Relaxed structures: Pnma MoO3(100) on I-42d CuBSe2(101)

4 cells of MoO3(100) on 2 of CuBSe2(101), with [011] along [010]; the film is strained by +3.9% and −3.1% in the plane and −0.9% along its normal. The learned potential PET-MAD placed the film on the substrate, for up to three pairs of terminations. DFT then relaxed up to 6 Å on each side of the interface, with the rest of the substrate held and the rest of the film rigid, and the same atoms of each slab alone.

The interface (16 B, 16 Cu, 24 Mo, 72 O and 32 Se atoms), relaxed in r2SCAN+rVV10:
160
Lattice="5.2733 0 0 0 10.9908 0 0 0 51.84" pbc="T T F"
Se 3.919 0.525 6.541
Se 1.282 6.02 6.541
Se 3.727 3.812 7.239
Se 1.09 9.307 7.239
B 2.926 1.992 7.425
B 0.29 7.487 7.425
B 2.629 5.412 7.959
B 5.266 10.907 7.959
Se 1.237 1.632 8.355
Se 3.874 7.128 8.355
Cu 5.215 3.471 9.087
Cu 2.579 8.966 9.087
Se 1.568 5.069 9.713
Se 4.205 10.565 9.713
Cu 2.64 1.29 10.246
Cu 0.004 6.785 10.246
Se 3.953 3.096 11.062
Se 1.316 8.592 11.062
B 2.634 4.658 11.438
B 5.271 10.153 11.438
Se 1.075 0.86 12.006
Se 3.712 6.356 12.006
B 0 2.55 12.584
B 2.637 8.046 12.584
Se 1.318 4.124 12.949
Se 3.955 9.619 12.949
Cu 2.637 0.435 13.741
Cu 0 5.931 13.741
Se 4.198 2.125 14.319
Se 1.562 7.621 14.319
Cu 2.637 3.815 14.897
Cu 0 9.311 14.897
Se 1.318 0.127 15.689
Se 3.955 5.622 15.689
B 0 1.7 16.054
B 2.637 7.196 16.054
Se 1.075 3.39 16.632
Se 3.712 8.886 16.632
B 0 5.08 17.211
B 2.637 10.576 17.211
Se 3.955 1.159 17.576
Se 1.318 6.654 17.576
Cu 2.637 2.965 18.367
Cu 0 8.461 18.367
Se 4.2 4.643 18.946
Se 1.559 10.155 18.951
Cu 2.619 6.3 19.522
Cu 5.204 0.799 19.566
Se 1.285 2.615 20.26
Se 3.933 8.129 20.254
B 5.269 4.172 20.688
B 2.645 9.705 20.683
Se 1.078 5.864 21.244
Se 3.677 0.389 21.33
B 2.497 2.111 21.847
B 5.219 7.574 21.768
Se 3.914 3.644 22.201
Se 1.289 9.142 22.173
Cu 2.895 5.725 22.708
Cu 0.156 0.143 22.877
Se 4.541 7.114 23.588
Se 1.698 1.692 23.652
Cu 2.514 8.207 23.869
Cu 4.931 2.65 24.124
O 0.68 5.062 25.534
O 0.539 10.532 25.541
O 3.74 2.631 25.601
O 2.864 8.07 25.7
Mo 0.727 5.103 27.217
Mo 0.686 10.641 27.224
Mo 3.386 2.403 27.281
O 4.554 6.592 27.296
O 2.022 3.832 27.431
Mo 3.313 7.888 27.362
O 1.952 1.114 27.52
O 4.601 1.068 27.535
O 1.877 9.384 27.623
O 4.517 9.323 27.725
O 4.643 3.861 27.791
O 1.898 6.562 27.776
O 3.251 2.475 29.519
O 3.222 7.969 29.527
O 0.562 5.268 29.611
O 0.566 10.77 29.6
O 0.59 2.526 29.82
O 3.179 5.25 29.827
O 0.543 8.023 29.826
O 3.176 10.751 29.806
Mo 1.787 1.242 30.078
Mo 4.414 4.004 30.071
Mo 1.744 6.732 30.074
Mo 4.428 9.508 30.071
O 1.857 1.169 31.736
O 4.494 3.916 31.736
O 1.857 6.664 31.736
O 4.494 9.412 31.736
O 4.493 1.169 32.317
O 1.857 3.917 32.317
O 4.493 6.664 32.317
O 1.857 9.412 32.317
Mo 4.421 1.254 33.986
Mo 1.784 4.002 33.986
Mo 4.421 6.749 33.986
Mo 1.784 9.497 33.986
O 3.151 2.441 34.241
O 0.515 5.188 34.241
O 3.151 7.936 34.241
O 0.515 10.684 34.241
O 0.577 2.438 34.467
O 3.214 5.186 34.467
O 0.577 7.933 34.467
O 3.214 10.681 34.467
O 4.558 1.055 36.332
O 1.921 3.803 36.332
O 4.558 6.551 36.332
O 1.921 9.298 36.332
O 1.976 1.046 36.559
O 4.612 3.793 36.559
O 1.976 6.541 36.559
O 4.612 9.289 36.559
Mo 0.731 2.257 36.815
Mo 3.368 5.005 36.815
Mo 0.731 7.752 36.815
Mo 3.368 10.5 36.815
O 0.654 2.342 38.483
O 3.291 5.09 38.483
O 0.654 7.837 38.483
O 3.291 10.585 38.483
O 3.289 2.341 39.069
O 0.653 5.089 39.069
O 3.289 7.837 39.069
O 0.653 10.584 39.069
Mo 3.383 2.271 40.736
Mo 0.746 5.018 40.736
Mo 3.383 7.766 40.736
Mo 0.746 10.514 40.736
O 4.562 0.987 40.996
O 1.926 3.734 40.996
O 4.562 6.482 40.996
O 1.926 9.23 40.996
O 1.895 1.016 41.205
O 4.532 3.763 41.205
O 1.895 6.511 41.205
O 4.532 9.259 41.205
O 3.214 2.396 43.097
O 0.578 5.143 43.097
O 3.214 7.891 43.097
O 0.578 10.639 43.097
O 0.531 2.425 43.323
O 3.168 5.173 43.323
O 0.531 7.921 43.323
O 3.168 10.668 43.323
Mo 1.756 1.177 43.58
Mo 4.393 3.925 43.58
Mo 1.756 6.673 43.58
Mo 4.393 9.42 43.58
O 1.839 1.09 45.239
O 4.475 3.837 45.239
O 1.839 6.585 45.239
O 4.475 9.333 45.239

The strained slab of Pnma MoO3(100) alone (24 Mo and 72 O atoms), relaxed in r2SCAN+rVV10:
96
Lattice="5.2733 0 0 0 10.9908 0 0 0 33.6" pbc="T T F"
O 3.336 2.389 7.042
O 0.696 5.13 7.043
O 3.33 7.873 7.042
O 0.697 10.627 7.039
Mo 3.419 2.303 8.701
Mo 0.782 5.05 8.702
Mo 3.419 7.798 8.701
Mo 0.782 10.547 8.699
O 4.609 1.026 8.963
O 1.971 3.773 8.967
O 4.606 6.52 8.966
O 1.971 9.269 8.962
O 1.933 1.065 9.172
O 4.569 3.811 9.175
O 1.931 6.56 9.173
O 4.567 9.308 9.171
O 3.25 2.451 11.064
O 0.612 5.198 11.064
O 3.248 7.946 11.063
O 0.613 10.692 11.063
O 0.576 2.487 11.27
O 3.212 5.235 11.27
O 0.574 7.982 11.27
O 3.211 10.73 11.269
Mo 1.751 1.202 11.533
Mo 4.386 3.95 11.534
Mo 1.75 6.699 11.534
Mo 4.388 9.446 11.533
O 1.844 1.123 13.196
O 4.481 3.871 13.196
O 1.844 6.619 13.196
O 4.481 9.367 13.196
O 4.48 1.124 13.777
O 1.844 3.871 13.777
O 4.48 6.619 13.777
O 1.844 9.367 13.777
Mo 4.408 1.209 15.446
Mo 1.771 3.956 15.446
Mo 4.408 6.704 15.446
Mo 1.771 9.452 15.446
O 3.138 2.395 15.701
O 0.502 5.143 15.701
O 3.138 7.891 15.701
O 0.502 10.638 15.701
O 0.564 2.392 15.927
O 3.201 5.14 15.927
O 0.564 7.888 15.927
O 3.201 10.636 15.927
O 4.545 1.01 17.792
O 1.908 3.758 17.792
O 4.545 6.505 17.792
O 1.908 9.253 17.792
O 1.962 1 18.019
O 4.599 3.748 18.019
O 1.962 6.496 18.019
O 4.599 9.243 18.019
Mo 0.718 2.212 18.274
Mo 3.354 4.959 18.274
Mo 0.718 7.707 18.274
Mo 3.354 10.455 18.274
O 0.641 2.297 19.943
O 3.278 5.044 19.943
O 0.641 7.792 19.943
O 3.278 10.54 19.943
O 3.276 2.296 20.529
O 0.64 5.044 20.529
O 3.276 7.791 20.529
O 0.64 10.539 20.529
Mo 3.37 2.225 22.196
Mo 0.733 4.973 22.196
Mo 3.37 7.721 22.196
Mo 0.733 10.469 22.196
O 4.549 0.941 22.456
O 1.913 3.689 22.456
O 4.549 6.437 22.456
O 1.913 9.184 22.456
O 1.882 0.97 22.665
O 4.519 3.718 22.665
O 1.882 6.466 22.665
O 4.519 9.213 22.665
O 3.201 2.35 24.557
O 0.565 5.098 24.557
O 3.201 7.846 24.557
O 0.565 10.594 24.557
O 0.518 2.38 24.782
O 3.155 5.128 24.782
O 0.518 7.875 24.782
O 3.155 10.623 24.782
Mo 1.743 1.132 25.039
Mo 4.38 3.88 25.039
Mo 1.743 6.627 25.039
Mo 4.38 9.375 25.039
O 1.825 1.044 26.699
O 4.462 3.792 26.699
O 1.825 6.54 26.699
O 4.462 9.287 26.699

The interface (16 B, 16 Cu, 24 Mo, 72 O and 32 Se atoms), relaxed in r2SCAN+rVV10:
160
Lattice="5.2733 0 0 0 10.9908 0 0 0 51.84" pbc="T T F"
Se 1.959 2.655 6.598
Se 4.596 8.151 6.598
Cu 0.083 1.523 6.867
Cu 2.72 7.018 6.867
Cu 0.25 3.924 7.65
Cu 2.887 9.419 7.65
Se 3.881 0.511 8.199
Se 1.244 6.006 8.199
B 2.577 2.156 8.498
B 5.213 7.652 8.498
Se 3.709 3.82 9.127
Se 1.072 9.315 9.127
B 0.003 0.025 9.696
B 2.639 5.52 9.696
Se 1.303 1.599 10.063
Se 3.94 7.095 10.063
Cu 5.271 3.41 10.852
Cu 2.634 8.906 10.852
Se 1.562 5.089 11.428
Se 4.199 10.585 11.428
Cu 2.637 1.285 12.002
Cu 0 6.781 12.002
Se 3.955 3.092 12.794
Se 1.318 8.588 12.794
B 2.637 4.666 13.159
B 0 10.161 13.159
Se 1.075 0.86 13.737
Se 3.712 6.356 13.737
B 0 2.55 14.316
B 2.637 8.046 14.316
Se 1.318 4.124 14.681
Se 3.955 9.619 14.681
Cu 2.637 0.435 15.472
Cu 0 5.931 15.472
Se 4.198 2.125 16.051
Se 1.562 7.621 16.051
Cu 2.637 3.815 16.629
Cu 0 9.311 16.629
Se 1.318 0.127 17.421
Se 3.955 5.622 17.421
B 0 1.7 17.786
B 2.637 7.196 17.786
Se 1.075 3.39 18.364
Se 3.712 8.886 18.364
B 0.02 5.098 18.922
B 2.594 10.559 18.962
Se 3.948 1.137 19.316
Se 1.293 6.698 19.295
Cu 2.729 3.01 20.095
Cu 5.023 8.391 20.307
Se 4.284 4.732 20.659
Se 1.476 10.077 20.657
Cu 2.721 6.462 21.196
Cu 5.177 0.755 21.334
Se 1.315 2.567 21.915
Se 3.909 8.165 22.348
B 0.15 4.269 22.373
B 2.518 9.661 22.431
B 3.022 2.208 22.807
Se 3.642 0.356 23.121
Se 1.415 5.769 23.051
Se 4.126 3.58 23.731
Se 1.027 9.239 23.825
B 0.785 7.247 24.318
O 0.333 6.971 25.512
O 0.399 1.476 25.654
O 2.561 4.367 25.746
O 3.078 9.731 25.669
Mo 0.263 1.486 27.319
Mo 2.92 9.775 27.339
Mo 2.828 4.204 27.386
O 4.25 5.694 27.426
O 1.58 8.364 27.442
Mo 0.256 7 27.508
O 4.233 0.155 27.579
O 1.58 2.878 27.682
O 4.223 2.909 27.697
O 1.597 0.113 27.783
O 4.249 8.375 27.814
O 1.582 5.679 27.881
O 0.265 7.018 29.55
O 0.257 1.51 29.697
O 2.928 4.281 29.679
O 2.895 9.751 29.682
O 2.888 1.524 29.923
O 0.269 4.263 29.923
O 2.891 7.022 29.94
O 0.256 9.753 29.932
Mo 1.494 0.078 30.186
Mo 4.156 2.796 30.189
Mo 1.537 5.531 30.183
Mo 4.109 8.348 30.187
O 1.564 0.127 31.849
O 4.2 2.874 31.849
O 1.564 5.622 31.849
O 4.2 8.37 31.849
O 4.2 0.127 32.429
O 1.563 2.874 32.429
O 4.2 5.622 32.429
O 1.563 8.37 32.429
Mo 4.127 0.042 34.099
Mo 1.491 2.789 34.099
Mo 4.127 5.537 34.099
Mo 1.491 8.285 34.099
O 0.221 1.603 34.354
O 2.858 4.35 34.354
O 0.221 7.098 34.354
O 2.858 9.846 34.354
O 2.921 1.605 34.579
O 0.284 4.353 34.579
O 2.921 7.101 34.579
O 0.284 9.849 34.579
O 4.264 0.24 36.444
O 1.628 2.988 36.444
O 4.264 5.736 36.444
O 1.628 8.483 36.444
O 1.682 0.25 36.672
O 4.319 2.997 36.672
O 1.682 5.745 36.672
O 4.319 8.493 36.672
Mo 3.074 1.786 36.927
Mo 0.437 4.534 36.927
Mo 3.074 7.282 36.927
Mo 0.437 10.029 36.927
O 2.997 1.701 38.596
O 0.36 4.449 38.596
O 2.997 7.197 38.596
O 0.36 9.944 38.596
O 0.359 1.702 39.182
O 2.996 4.45 39.182
O 0.359 7.197 39.182
O 2.996 9.945 39.182
Mo 0.453 1.772 40.848
Mo 3.09 4.52 40.848
Mo 0.453 7.268 40.848
Mo 3.09 10.015 40.848
O 4.269 0.309 41.108
O 1.632 3.057 41.108
O 4.269 5.804 41.108
O 1.632 8.552 41.108
O 1.602 0.28 41.318
O 4.238 3.027 41.318
O 1.602 5.775 41.318
O 4.238 8.523 41.318
O 0.284 1.648 43.209
O 2.921 4.395 43.209
O 0.284 7.143 43.209
O 2.921 9.891 43.209
O 2.875 1.618 43.435
O 0.238 4.366 43.435
O 2.875 7.113 43.435
O 0.238 9.861 43.435
Mo 1.463 0.118 43.692
Mo 4.099 2.866 43.692
Mo 1.463 5.614 43.692
Mo 4.099 8.361 43.692
O 1.545 0.206 45.351
O 4.182 2.954 45.351
O 1.545 5.701 45.351
O 4.182 8.449 45.351
